Relaxed structures from a DFT study of one Co atom on free-standing pristine monolayer 1H-MoTe2

They can include metastable forms and reference structures, such as a clean host or a free molecule. Learned potentials proposed many of the starting structures, and made any amorphous part.

A slab (1 Co, 21 Mo and 42 Te atoms, net moment 3 μB), relaxed in r2SCAN+rVV10:
64
Lattice="15.928 3.0653 0 -10.6187 12.2614 0 0 0 18" pbc="T T F"
Te 5.3 1.031 6.727
Te -3.536 4.083 6.733
Te 3.534 4.088 6.73
Te 7.071 4.091 6.713
Te 10.625 4.092 6.728
Te -5.308 7.143 6.716
Te -1.774 7.142 6.722
Te 1.769 7.144 6.726
Te 5.309 7.149 6.718
Te 8.851 7.157 6.712
Te -7.086 10.222 6.723
Te -3.548 10.225 6.712
Te -0.005 10.207 6.713
Te 3.544 10.224 6.71
Te 7.072 10.224 6.718
Te -1.763 13.285 6.708
Te 1.778 13.287 6.727
Te 5.31 13.293 6.734
Te 1.741 1.041 6.818
Te -0.002 4.047 6.831
Te 14.18 4.102 6.801
Mo 7.093 2.045 8.507
Mo 3.569 2.077 8.549
Mo -1.817 5.129 8.547
Mo 1.814 5.126 8.549
Mo 5.303 5.106 8.522
Mo 8.834 5.114 8.508
Mo 12.363 5.129 8.547
Mo -7.073 8.168 8.509
Mo -3.544 8.185 8.508
Mo -0.006 8.168 8.518
Mo 3.544 8.188 8.509
Mo 7.08 8.176 8.508
Mo 10.619 8.166 8.523
Mo -8.851 11.201 8.544
Mo -5.313 11.244 8.518
Mo -1.773 11.242 8.505
Mo 1.765 11.226 8.506
Mo 5.303 11.248 8.522
Mo -0.002 14.301 8.517
Mo 3.544 14.278 8.546
Mo -0.018 2.016 8.647
Te 7.079 4.087 10.308
Te 10.574 4.084 10.315
Te -5.308 7.151 10.307
Te -1.793 7.19 10.323
Te 1.788 7.193 10.32
Te 5.313 7.161 10.305
Te 8.839 7.153 10.31
Te 12.369 7.161 10.35
Te -7.057 10.184 10.32
Te -3.54 10.225 10.306
Te -0.008 10.216 10.305
Te 3.537 10.222 10.311
Te 7.081 10.216 10.305
Te 1.749 13.247 10.314
Te -5.266 13.285 10.318
Te -1.767 13.278 10.309
Te 5.31 13.269 10.347
Te 1.924 0.945 10.413
Te 13.994 4 10.433
Te 3.558 4.102 10.353
Te 0.004 4.255 10.405
Co -0.019 2.02 11.292

A slab (1 Co, 21 Mo and 42 Te atoms, net moment 1 μB), relaxed in r2SCAN+rVV10:
64
Lattice="15.928 3.0653 0 -10.6187 12.2614 0 0 0 18" pbc="T T F"
Te 7.077 4.087 6.35
Te 7.077 10.217 6.35
Te 1.767 1.023 6.358
Te 5.31 1.023 6.355
Te -3.543 4.09 6.353
Te -0.004 4.087 6.357
Te 3.539 4.089 6.35
Te 10.616 4.088 6.352
Te 14.156 4.087 6.359
Te 1.765 7.148 6.356
Te -5.314 7.158 6.357
Te -1.774 7.152 6.359
Te 5.307 7.154 6.351
Te 8.849 7.153 6.35
Te -7.08 10.22 6.356
Te -3.541 10.22 6.359
Te 0 10.217 6.36
Te 3.537 10.215 6.354
Te -1.766 13.283 6.357
Te 1.769 13.282 6.356
Te 5.308 13.284 6.359
Mo 7.083 2.045 8.149
Mo 3.547 2.053 8.143
Mo 5.308 5.111 8.146
Mo 8.844 5.109 8.147
Mo 12.375 5.116 8.143
Mo 3.534 8.17 8.149
Mo 7.08 8.174 8.147
Mo 10.615 8.179 8.149
Mo 5.309 11.225 8.143
Mo -0.002 2.049 8.156
Mo 10.623 2.045 8.154
Mo -1.773 5.107 8.156
Mo 1.768 5.105 8.154
Mo -3.542 8.177 8.154
Mo -0.002 8.171 8.154
Mo -8.845 11.24 8.155
Mo -5.313 11.24 8.156
Mo -1.771 11.24 8.154
Mo 1.771 11.241 8.156
Mo 8.841 11.243 8.154
Mo 3.533 14.302 8.155
Te 5.314 1.027 9.947
Te 3.545 4.091 9.947
Te 7.077 4.09 9.944
Te 10.611 4.092 9.946
Te 1.768 7.149 9.949
Te -5.315 7.155 9.947
Te 5.31 7.153 9.943
Te 8.846 7.151 9.944
Te 12.38 7.157 9.949
Te -0.001 10.216 9.95
Te 3.539 10.209 9.948
Te 7.076 10.21 9.948
Te -1.769 13.286 9.948
Te 1.753 1.014 9.967
Te -0.001 4.09 9.955
Te 14.171 4.078 9.966
Te -1.774 7.153 9.951
Te -7.079 10.217 9.955
Te -3.541 10.22 9.951
Te 1.766 13.282 9.956
Te 5.308 13.3 9.964
Co 5.308 15.324 11.65

A slab (1 Co, 21 Mo and 42 Te atoms, net moment 1 μB), relaxed in r2SCAN+rVV10:
64
Lattice="15.928 3.0653 0 -10.6187 12.2614 0 0 0 18" pbc="T T F"
Te 5.3 1.051 6.733
Te -3.54 4.111 6.709
Te -0.004 4.108 6.727
Te 3.537 4.11 6.727
Te 7.078 4.113 6.711
Te 10.624 4.121 6.718
Te 14.162 4.113 6.732
Te -5.319 7.188 6.726
Te -1.779 7.192 6.711
Te 1.765 7.176 6.707
Te 5.313 7.189 6.713
Te 8.843 7.185 6.716
Te -3.548 10.257 6.721
Te 0.009 10.253 6.712
Te 3.55 10.253 6.725
Te 7.08 10.254 6.729
Te -1.782 13.318 6.714
Te 1.774 13.318 6.721
Te 1.767 1.027 6.798
Te -7.113 10.268 6.824
Te 5.34 13.333 6.824
Mo -0.031 2.083 8.546
Mo 3.564 2.086 8.546
Mo 7.069 2.078 8.521
Mo 10.607 2.072 8.508
Mo 1.765 5.144 8.517
Mo 5.318 5.149 8.507
Mo 8.845 5.138 8.507
Mo 12.395 5.142 8.521
Mo -1.783 5.151 8.506
Mo -3.543 8.213 8.517
Mo 0.001 8.205 8.504
Mo 3.53 8.194 8.507
Mo 7.078 8.213 8.521
Mo 10.624 8.193 8.508
Mo 5.321 11.225 8.549
Mo 8.837 11.226 8.548
Mo -5.274 11.298 8.545
Mo -1.761 11.27 8.506
Mo 1.774 11.273 8.517
Mo 3.499 14.361 8.544
Mo -8.85 11.303 8.646
Te 5.322 1.064 10.347
Te -3.539 4.119 10.311
Te 7.081 4.125 10.308
Te 10.612 4.118 10.302
Te 14.14 4.125 10.348
Te -0.024 4.155 10.313
Te 3.556 4.156 10.314
Te -5.286 7.147 10.318
Te -1.77 7.191 10.305
Te 1.761 7.183 10.309
Te 5.307 7.184 10.306
Te 8.851 7.176 10.305
Te 0.004 10.246 10.304
Te 3.517 10.211 10.318
Te -3.499 10.25 10.32
Te -1.775 13.314 10.306
Te 1.725 13.312 10.321
Te 1.768 1.238 10.432
Te -6.938 10.158 10.408
Te 7.08 10.225 10.353
Te 5.165 13.223 10.407
Co -8.851 11.301 11.293

A slab (1 Co, 21 Mo and 42 Te atoms, net moment 3 μB), relaxed in r2SCAN+rVV10:
64
Lattice="15.928 3.0653 0 -10.6187 12.2614 0 0 0 18" pbc="T T F"
Te 7.261 10.147 7.092
Te -0.093 10.192 7.096
Te 1.736 1.024 7.236
Te 5.268 1.042 7.195
Te 3.526 4.124 7.216
Te 7.052 4.102 7.206
Te 10.596 4.125 7.211
Te -3.537 4.157 7.158
Te 0.012 4.159 7.155
Te 14.15 4.213 7.193
Te -5.242 7.176 7.188
Te -1.745 7.16 7.218
Te 1.792 7.213 7.201
Te 5.329 7.198 7.203
Te 8.886 7.15 7.216
Te -6.989 10.185 7.158
Te -3.535 10.248 7.208
Te -1.85 13.293 7.174
Te 1.665 13.335 7.202
Te 5.478 13.26 7.185
Te 3.597 10.349 7.305
Mo 7.029 2.043 9
Mo 10.458 2.048 9
Mo 3.525 2.068 9
Mo 0.008 2.2 8.999
Co 13.243 2.707 8.999
Mo -1.755 5.099 9
Mo 8.831 5.108 9
Mo 1.744 5.169 9
Mo 5.307 5.156 9
Mo 12.332 5.271 8.999
Mo -7.012 8.157 9
Mo -3.509 8.204 9
Mo 0.016 8.229 9
Mo 3.564 8.202 9
Mo 7.126 8.201 9
Mo 10.663 8.226 9
Mo 5.735 11.145 9
Mo -8.666 11.19 9
Mo 1.461 11.161 9
Mo -5.311 11.255 9
Mo -1.759 11.262 9
Mo 3.579 12.642 8.999
Te 3.596 10.349 10.694
Te 1.736 1.024 10.763
Te 5.268 1.042 10.804
Te 3.525 4.124 10.783
Te 7.052 4.102 10.794
Te 10.596 4.125 10.789
Te -3.537 4.157 10.841
Te 0.012 4.159 10.843
Te 14.15 4.213 10.806
Te -5.242 7.175 10.812
Te -1.745 7.16 10.781
Te 1.792 7.213 10.798
Te 5.329 7.198 10.796
Te 8.886 7.15 10.784
Te -6.989 10.185 10.842
Te -3.534 10.248 10.792
Te -1.85 13.293 10.826
Te 1.665 13.335 10.797
Te 5.477 13.261 10.814
Te 7.261 10.147 10.908
Te -0.092 10.192 10.904

A slab (1 Co, 21 Mo and 42 Te atoms, net moment 3 μB), relaxed in r2SCAN+rVV10:
64
Lattice="15.928 3.0653 0 -10.6187 12.2614 0 0 0 18" pbc="T T F"
Te -3.54 4.154 7.143
Te -0.11 10.2 7.108
Te 7.243 10.154 7.098
Te 1.754 1.032 7.209
Te 5.253 1.046 7.19
Te -0.009 4.143 7.156
Te 3.512 4.133 7.221
Te 7.04 4.113 7.206
Te 10.586 4.11 7.232
Te -5.252 7.172 7.185
Te -1.756 7.16 7.227
Te 1.784 7.22 7.205
Te 5.315 7.212 7.204
Te 8.882 7.159 7.222
Te -7.005 10.189 7.178
Te -3.555 10.245 7.201
Te -1.899 13.29 7.168
Te 1.578 13.308 7.168
Te 5.492 13.26 7.169
Te 14.135 4.085 7.341
Te 3.577 10.383 7.313
Mo 6.999 2.049 9
Mo 10.41 2.014 9
Mo 3.514 2.066 9
Mo 0.062 2.177 9
Co 13.082 2.607 9
Mo -1.776 5.088 9
Mo 8.82 5.115 9
Mo 1.72 5.165 9
Mo 5.294 5.169 9
Mo 12.328 5.297 9
Mo -7.019 8.145 9
Mo -3.53 8.209 9
Mo 0.009 8.239 9
Mo 3.555 8.227 9
Mo 7.111 8.212 9
Mo 10.674 8.228 9
Mo -8.698 11.232 9
Mo 1.465 11.196 9
Mo 5.714 11.183 9
Mo -5.317 11.263 9
Mo -1.793 11.261 9
Mo 3.571 12.764 9
Te 14.135 4.084 10.659
Te 3.577 10.383 10.687
Te 1.754 1.032 10.791
Te 5.253 1.046 10.81
Te -0.009 4.143 10.844
Te 3.512 4.133 10.778
Te 7.04 4.113 10.794
Te 10.586 4.11 10.768
Te -5.251 7.172 10.815
Te -1.756 7.16 10.773
Te 1.784 7.22 10.795
Te 5.315 7.212 10.796
Te 8.882 7.158 10.778
Te -7.006 10.189 10.822
Te -3.555 10.245 10.798
Te -1.899 13.29 10.832
Te 1.578 13.308 10.832
Te 5.492 13.26 10.831
Te -3.54 4.154 10.856
Te -0.11 10.2 10.892
Te 7.243 10.154 10.902

A slab (1 Co, 21 Mo and 42 Te atoms, net moment 3 μB), relaxed in r2SCAN+rVV10:
64
Lattice="15.928 3.0653 0 -10.6187 12.2614 0 0 0 18" pbc="T T F"
Te -3.518 4.179 7.096
Te -1.926 13.16 7.092
Te 1.811 1.021 7.212
Te 7.106 4.046 7.203
Te 3.563 4.103 7.206
Te 0.045 4.151 7.174
Te 14.252 4.151 7.203
Te -5.318 7.126 7.218
Te -1.749 7.132 7.208
Te 5.345 7.145 7.216
Te 8.888 7.102 7.201
Te 1.804 7.178 7.196
Te -3.556 10.147 7.188
Te -7.023 10.179 7.159
Te -0.077 10.155 7.157
Te 3.555 10.245 7.237
Te 7.133 10.17 7.156
Te 1.663 13.148 7.185
Te 5.419 13.226 7.194
Te -5.333 13.251 7.216
Te 10.701 3.972 7.306
Mo 7.075 1.99 9
Mo 3.545 2.059 9
Mo 0.081 2.18 9
Mo 12.696 2.839 9
Mo -1.758 5.088 9
Mo 5.349 5.086 9
Mo 8.857 5.073 9
Mo 1.791 5.152 9
Mo 12.472 5.414 9
Mo -3.531 8.132 9
Mo 10.655 8.132 9
Mo 0.01 8.167 9
Mo 3.565 8.174 9
Mo 7.141 8.165 9
Mo 1.631 11.105 9
Mo -8.683 11.205 9
Mo -5.29 11.174 9
Mo -1.822 11.188 9
Mo 5.439 11.153 9
Mo 8.831 11.23 9
Mo -0.298 13.983 9
Co 4.569 14.766 9.001
Te 10.701 3.972 10.694
Te 1.811 1.021 10.789
Te 7.106 4.046 10.797
Te 3.563 4.103 10.794
Te 0.045 4.151 10.826
Te 14.252 4.152 10.798
Te -5.318 7.126 10.781
Te -1.749 7.132 10.792
Te 5.345 7.145 10.783
Te 8.888 7.102 10.799
Te 1.804 7.178 10.804
Te -3.556 10.147 10.812
Te -7.023 10.179 10.842
Te -0.077 10.155 10.842
Te 3.554 10.245 10.763
Te 7.133 10.17 10.845
Te 1.663 13.147 10.815
Te 5.419 13.225 10.807
Te -5.333 13.251 10.784
Te -3.518 4.179 10.903
Te -1.926 13.16 10.907

A slab (1 Co, 21 Mo and 42 Te atoms, net moment 3 μB), relaxed in r2SCAN+rVV10:
64
Lattice="15.928 3.0653 0 -10.6187 12.2614 0 0 0 18" pbc="T T F"
Te -3.502 4.19 7.108
Te -7.024 10.184 7.144
Te -1.91 13.172 7.098
Te 1.803 1.038 7.231
Te 3.579 4.107 7.206
Te 7.125 4.051 7.205
Te 0.067 4.194 7.168
Te 14.273 4.239 7.168
Te -5.313 7.136 7.226
Te 8.897 7.106 7.205
Te -1.741 7.151 7.201
Te 1.816 7.188 7.19
Te 5.359 7.153 7.221
Te -3.555 10.157 7.185
Te -0.064 10.167 7.178
Te 3.553 10.226 7.208
Te 7.129 10.197 7.157
Te 1.654 13.136 7.169
Te -5.324 13.251 7.222
Te 10.74 3.971 7.313
Te 5.317 13.304 7.341
Mo 7.093 1.995 9
Mo 3.556 2.065 9
Mo 0.076 2.238 9
Mo 12.804 2.786 9
Mo -1.742 5.118 9
Mo 5.365 5.092 9
Mo 8.885 5.07 9
Mo 1.811 5.174 9
Mo 12.5 5.394 9
Mo -3.517 8.147 9
Mo 10.667 8.133 9
Mo 0.021 8.167 9
Mo 3.569 8.184 9
Mo 7.15 8.188 9
Mo 1.687 11.112 9
Mo 5.389 11.119 9
Mo -8.659 11.197 9
Mo -5.294 11.165 9
Mo -1.829 11.201 9
Mo 8.832 11.255 9
Mo -0.255 13.982 9
Co 4.562 14.954 9
Te 10.74 3.971 10.687
Te 5.316 13.304 10.659
Te 1.803 1.038 10.768
Te 3.579 4.107 10.794
Te 7.125 4.051 10.795
Te 0.067 4.194 10.832
Te 14.273 4.239 10.832
Te -5.313 7.136 10.774
Te 8.897 7.107 10.795
Te -1.741 7.151 10.799
Te 1.816 7.188 10.81
Te 5.359 7.153 10.779
Te -3.555 10.157 10.815
Te -0.065 10.167 10.822
Te 3.553 10.226 10.792
Te 7.129 10.197 10.843
Te 1.654 13.136 10.831
Te -5.324 13.251 10.779
Te -3.502 4.19 10.892
Te -7.024 10.184 10.857
Te -1.91 13.172 10.903

A slab (1 Co, 21 Mo and 42 Te atoms, net moment 3 μB), relaxed in r2SCAN+rVV10:
64
Lattice="15.928 3.0653 0 -10.6187 12.2614 0 0 0 18" pbc="T T F"
Te -0.003 4.182 7.115
Te -6.999 10.171 7.114
Te 1.687 13.236 7.112
Te -3.526 4.078 7.191
Te 3.526 4.092 7.198
Te 7.06 4.085 7.188
Te 10.618 4.076 7.196
Te -5.302 7.136 7.188
Te 8.858 7.14 7.188
Te -1.78 7.161 7.187
Te 1.778 7.168 7.188
Te 5.313 7.168 7.188
Te -3.531 10.222 7.187
Te -0.004 10.207 7.187
Te 3.538 10.236 7.19
Te 7.087 10.225 7.197
Te -5.328 13.275 7.191
Te -1.79 13.285 7.188
Te 1.745 1.015 7.323
Te 14.172 4.074 7.32
Te 5.313 13.302 7.318
Mo 7.059 2.033 8.983
Mo 3.58 2.07 9.008
Mo -0.008 2.338 9.034
Mo -1.754 5.125 8.993
Mo 1.746 5.132 8.993
Mo 5.296 5.128 8.983
Mo 8.837 5.09 8.983
Mo 12.342 5.131 9.007
Mo -7.051 8.182 8.992
Mo -3.545 8.18 8.982
Mo -0.004 8.17 8.982
Mo 3.538 8.195 8.984
Mo 7.099 8.174 8.983
Mo 10.635 8.164 8.984
Mo -8.596 11.095 9.031
Mo -5.308 11.218 8.992
Mo -1.766 11.24 8.982
Mo 1.748 11.248 8.991
Mo 5.309 11.19 9.006
Mo 3.289 14.155 9.028
Mo -0.009 14.277 8.991
Co 15.926 3.065 9.415
Te 1.816 1.057 10.832
Te -3.536 4.103 10.794
Te 3.537 4.119 10.788
Te 7.06 4.086 10.775
Te 10.59 4.071 10.788
Te 14.103 4.115 10.832
Te -5.294 7.132 10.782
Te 8.857 7.138 10.775
Te -1.781 7.173 10.782
Te 1.777 7.179 10.782
Te 5.315 7.168 10.776
Te -3.52 10.217 10.781
Te -0.013 10.202 10.781
Te 3.522 10.215 10.794
Te 7.105 10.203 10.787
Te 5.315 13.223 10.833
Te -5.3 13.271 10.795
Te -1.797 13.28 10.781
Te -0.002 4.231 10.888
Te -6.958 10.147 10.886
Te 1.648 13.214 10.884

A slab (1 Co, 21 Mo and 42 Te atoms, net moment 3 μB), relaxed in r2SCAN+rVV10:
64
Lattice="15.928 3.0653 0 -10.6187 12.2614 0 0 0 18" pbc="T T F"
Te 14.184 4.198 7.098
Te -0.058 10.189 7.128
Te 7.188 10.19 7.128
Te 1.792 1.047 7.186
Te 5.319 1.036 7.191
Te -3.52 4.109 7.185
Te 0.039 4.119 7.187
Te 3.574 4.125 7.197
Te 7.112 4.096 7.191
Te 10.652 4.098 7.182
Te -5.266 7.168 7.188
Te -1.743 7.16 7.197
Te 1.801 7.198 7.2
Te 5.341 7.189 7.207
Te 8.88 7.157 7.199
Te -7.067 10.222 7.205
Te -3.538 10.231 7.189
Te -1.748 13.286 7.212
Te 1.787 13.287 7.298
Te 5.334 13.296 7.298
Te 3.569 10.287 7.368
Mo 0.012 2.071 8.982
Mo 3.553 2.076 8.985
Mo 7.086 2.051 8.988
Mo 10.608 2.098 9.007
Mo -1.745 5.113 8.982
Mo 5.36 5.136 8.99
Mo 8.893 5.113 8.987
Mo 12.427 5.13 8.983
Mo 1.794 5.151 8.988
Mo 3.568 8.142 9.028
Mo -7.038 8.15 9.001
Mo -3.512 8.191 8.988
Mo 0.009 8.201 9.004
Mo 7.131 8.203 9.004
Mo 10.651 8.194 8.986
Mo -5.297 11.249 8.989
Mo -1.765 11.209 9
Mo -8.792 11.297 9.005
Mo 3.559 14.583 8.988
Mo 1.52 11.13 9.057
Mo 5.613 11.138 9.056
Co 3.565 12.289 9.433
Te 5.316 1.04 10.782
Te 1.793 1.072 10.792
Te -3.516 4.107 10.78
Te 0.034 4.116 10.777
Te 3.572 4.122 10.776
Te 7.114 4.094 10.783
Te 10.652 4.122 10.799
Te -1.757 7.143 10.784
Te 8.897 7.148 10.784
Te -5.253 7.158 10.793
Te 1.777 7.163 10.809
Te 5.365 7.157 10.804
Te -7.045 10.222 10.788
Te -3.55 10.224 10.794
Te 3.57 10.18 10.844
Te -1.773 13.285 10.78
Te 1.714 13.306 10.837
Te 5.408 13.316 10.837
Te 14.185 4.208 10.86
Te -0.116 10.157 10.901
Te 7.244 10.159 10.902

A slab (1 Co, 21 Mo and 42 Te atoms, net moment 3 μB), relaxed in r2SCAN+rVV10:
64
Lattice="15.928 3.0653 0 -10.6187 12.2614 0 0 0 18" pbc="T T F"
Te 14.157 4.226 7.103
Te -0.12 10.151 7.108
Te 7.192 10.151 7.111
Te 1.76 1.039 7.202
Te 5.288 1.019 7.209
Te -3.553 4.105 7.201
Te 0.011 4.115 7.203
Te 3.545 4.106 7.207
Te 7.089 4.072 7.208
Te 10.631 4.086 7.196
Te -1.781 7.136 7.202
Te 8.863 7.129 7.204
Te -5.293 7.154 7.204
Te 1.762 7.168 7.197
Te 5.327 7.153 7.206
Te -7.09 10.205 7.196
Te -3.571 10.216 7.205
Te -1.783 13.267 7.203
Te 3.543 10.223 7.269
Te 1.767 13.276 7.268
Te 5.301 13.288 7.269
Mo 7.069 2.022 9.001
Mo -0.023 2.071 8.998
Mo 3.523 2.064 9
Mo 10.574 2.064 8.999
Mo -1.776 5.105 8.999
Mo 1.77 5.139 9
Mo 5.331 5.112 9.001
Mo 8.871 5.094 9
Mo 12.405 5.129 8.998
Mo 3.541 8.128 9.002
Mo -3.534 8.174 9.001
Mo -0.028 8.18 9.001
Mo 7.113 8.179 9.003
Mo 10.614 8.18 9.001
Mo 1.485 11.07 9.002
Mo 5.596 11.079 9.007
Mo -5.338 11.226 9.001
Mo -1.786 11.209 9.001
Mo 8.854 11.216 9.003
Mo -8.811 11.266 9
Co 3.538 12.262 8.999
Mo 3.532 14.636 8.992
Te 3.544 10.221 10.733
Te 1.769 13.275 10.731
Te 5.301 13.286 10.731
Te 1.758 1.04 10.796
Te 5.288 1.02 10.792
Te -3.551 4.103 10.798
Te 0.011 4.113 10.795
Te 3.544 4.106 10.793
Te 7.09 4.072 10.793
Te 10.633 4.086 10.803
Te -1.781 7.135 10.799
Te 8.865 7.128 10.798
Te -5.291 7.153 10.799
Te 1.761 7.166 10.805
Te 5.327 7.151 10.798
Te -7.091 10.206 10.806
Te -3.571 10.216 10.798
Te -1.782 13.267 10.797
Te 14.157 4.22 10.89
Te 7.196 10.149 10.897
Te -0.12 10.151 10.894

A slab (1 Co, 21 Mo and 42 Te atoms, net moment 3 μB), relaxed in r2SCAN+rVV10:
64
Lattice="15.928 3.0653 0 -10.6187 12.2614 0 0 0 18" pbc="T T F"
Te -3.52 4.241 7.096
Te 7.141 10.151 7.15
Te -1.851 13.192 7.107
Te 1.772 1.033 7.204
Te 7.145 4.049 7.208
Te 3.574 4.095 7.199
Te 0.024 4.184 7.188
Te 14.233 4.257 7.174
Te 5.373 7.126 7.224
Te 8.916 7.097 7.193
Te -5.321 7.157 7.224
Te -1.768 7.171 7.181
Te 1.798 7.158 7.199
Te -0.061 10.138 7.166
Te -7.071 10.187 7.157
Te -3.562 10.193 7.205
Te 3.563 10.172 7.237
Te 1.7 13.106 7.162
Te -5.319 13.269 7.225
Te 10.785 4.019 7.31
Te 5.296 13.27 7.341
Mo 7.122 1.995 9
Mo 3.535 2.064 9
Mo 0.074 2.187 9
Mo 12.842 2.831 9
Mo 1.805 5.132 9
Mo 5.365 5.064 9
Mo 8.911 5.078 9
Mo -1.786 5.169 9
Mo 12.533 5.476 9
Mo -0.02 8.148 9
Mo 3.571 8.133 9
Mo 7.185 8.148 9
Mo -3.523 8.164 9
Mo 10.656 8.155 9
Mo 1.649 11.08 9
Mo 5.455 11.091 9
Mo -5.337 11.197 9
Mo -1.786 11.214 9
Mo 8.817 11.241 9
Mo -8.718 11.255 9
Co 3.493 13.078 9
Mo -0.189 14.051 9
Te 10.785 4.019 10.689
Te 5.295 13.27 10.659
Te 1.772 1.034 10.796
Te 7.145 4.049 10.792
Te 3.574 4.095 10.801
Te 0.024 4.184 10.812
Te 14.233 4.257 10.825
Te 5.373 7.126 10.776
Te 8.916 7.097 10.807
Te -5.321 7.157 10.776
Te -1.768 7.171 10.819
Te 1.798 7.158 10.801
Te -0.061 10.138 10.834
Te -7.071 10.187 10.843
Te -3.562 10.193 10.795
Te 3.563 10.172 10.763
Te 1.701 13.106 10.837
Te -5.319 13.269 10.775
Te -3.52 4.241 10.904
Te 7.141 10.151 10.85
Te -1.851 13.192 10.893

A slab (1 Co, 21 Mo and 42 Te atoms, net moment 3 μB), relaxed in r2SCAN+rVV10:
64
Lattice="15.928 3.0653 0 -10.6187 12.2614 0 0 0 18" pbc="T T F"
Te -0.027 4.183 7.114
Te -6.995 10.105 7.122
Te 1.612 13.16 7.108
Te 1.79 1.016 7.166
Te 7.033 4.038 7.224
Te 10.563 4.023 7.211
Te 3.51 4.071 7.216
Te 14.075 4.061 7.168
Te -5.325 7.087 7.222
Te -1.81 7.123 7.22
Te 1.75 7.132 7.217
Te 5.289 7.121 7.225
Te 8.83 7.091 7.226
Te 12.364 7.122 7.202
Te -3.552 10.169 7.22
Te -0.045 10.15 7.217
Te 3.495 10.168 7.208
Te 7.078 10.156 7.211
Te -5.328 13.223 7.207
Te -1.828 13.23 7.218
Te 5.277 13.175 7.169
Co 5.282 15.28 8.585
Mo 3.553 2.02 8.996
Mo 7.032 1.987 9.017
Mo -0.023 2.29 8.968
Mo 8.81 5.041 9.017
Mo -1.783 5.073 9.008
Mo 1.718 5.088 9.009
Mo 5.272 5.081 9.018
Mo 12.316 5.087 8.989
Mo -3.574 8.133 9.02
Mo -0.031 8.121 9.018
Mo 3.51 8.146 9.016
Mo 7.072 8.13 9.018
Mo 10.609 8.116 9.017
Mo -8.627 11.057 8.981
Mo 5.288 11.142 8.994
Mo -5.336 11.171 9.012
Mo -1.796 11.191 9.018
Mo 1.714 11.2 9.006
Mo 8.843 11.2 9.012
Mo 3.257 14.1 8.959
Mo -0.037 14.226 9.005
Te 1.726 0.974 10.69
Te 14.152 4.021 10.668
Te 5.282 13.255 10.682
Te 3.5 4.046 10.802
Te 7.035 4.037 10.814
Te 10.594 4.026 10.8
Te -5.332 7.089 10.813
Te -1.808 7.111 10.812
Te 1.751 7.123 10.814
Te 5.286 7.122 10.812
Te 8.831 7.091 10.812
Te 12.376 7.093 10.81
Te -3.558 10.174 10.816
Te -0.033 10.158 10.813
Te 3.51 10.189 10.807
Te 7.059 10.177 10.808
Te -5.352 13.228 10.813
Te -1.816 13.237 10.811
Te -0.028 4.134 10.886
Te -7.027 10.125 10.892
Te 1.66 13.188 10.883

A slab (21 Mo and 42 Te atoms), relaxed in r2SCAN+rVV10:
63
Lattice="15.928 3.0653 0 -10.6187 12.2614 0 0 0 18" pbc="T T F"
Te 1.795 1.038 7.203
Te 5.333 1.038 7.203
Te -3.513 4.104 7.203
Te 0.025 4.104 7.203
Te 3.565 4.104 7.206
Te 7.105 4.102 7.203
Te 10.645 4.103 7.203
Te 14.184 4.104 7.205
Te -5.284 7.168 7.203
Te -1.744 7.17 7.206
Te 1.796 7.169 7.203
Te 5.336 7.168 7.203
Te 8.875 7.168 7.206
Te -7.054 10.233 7.206
Te -3.515 10.234 7.203
Te 0.025 10.234 7.202
Te 3.566 10.233 7.207
Te 7.106 10.233 7.202
Te -1.744 13.299 7.206
Te 1.795 13.299 7.203
Te 5.335 13.299 7.203
Mo 0.027 2.062 9
Mo 3.564 2.058 9
Mo 7.102 2.059 9
Mo 10.646 2.06 9
Mo -1.744 5.124 9
Mo 1.793 5.127 9
Mo 5.338 5.126 9
Mo 8.875 5.122 9
Mo 12.413 5.127 9
Mo -7.053 8.187 9
Mo -3.517 8.192 9
Mo 0.028 8.193 9
Mo 3.566 8.186 9
Mo 7.104 8.191 9
Mo 10.647 8.191 9
Mo -8.825 11.258 9
Mo -5.283 11.257 9
Mo -1.745 11.253 9
Mo 1.792 11.256 9
Mo 5.339 11.256 9
Mo 3.565 14.32 9
Te 1.795 1.038 10.797
Te 5.333 1.038 10.797
Te -3.513 4.104 10.797
Te 0.025 4.104 10.797
Te 3.565 4.104 10.794
Te 7.106 4.102 10.797
Te 10.645 4.103 10.797
Te 14.184 4.104 10.795
Te -5.284 7.168 10.797
Te -1.744 7.17 10.794
Te 1.796 7.169 10.797
Te 5.336 7.168 10.798
Te 8.876 7.168 10.794
Te -7.054 10.234 10.794
Te -3.515 10.234 10.797
Te 0.025 10.234 10.798
Te 3.566 10.233 10.793
Te 7.106 10.233 10.798
Te -1.745 13.299 10.794
Te 1.795 13.299 10.797
Te 5.335 13.299 10.797
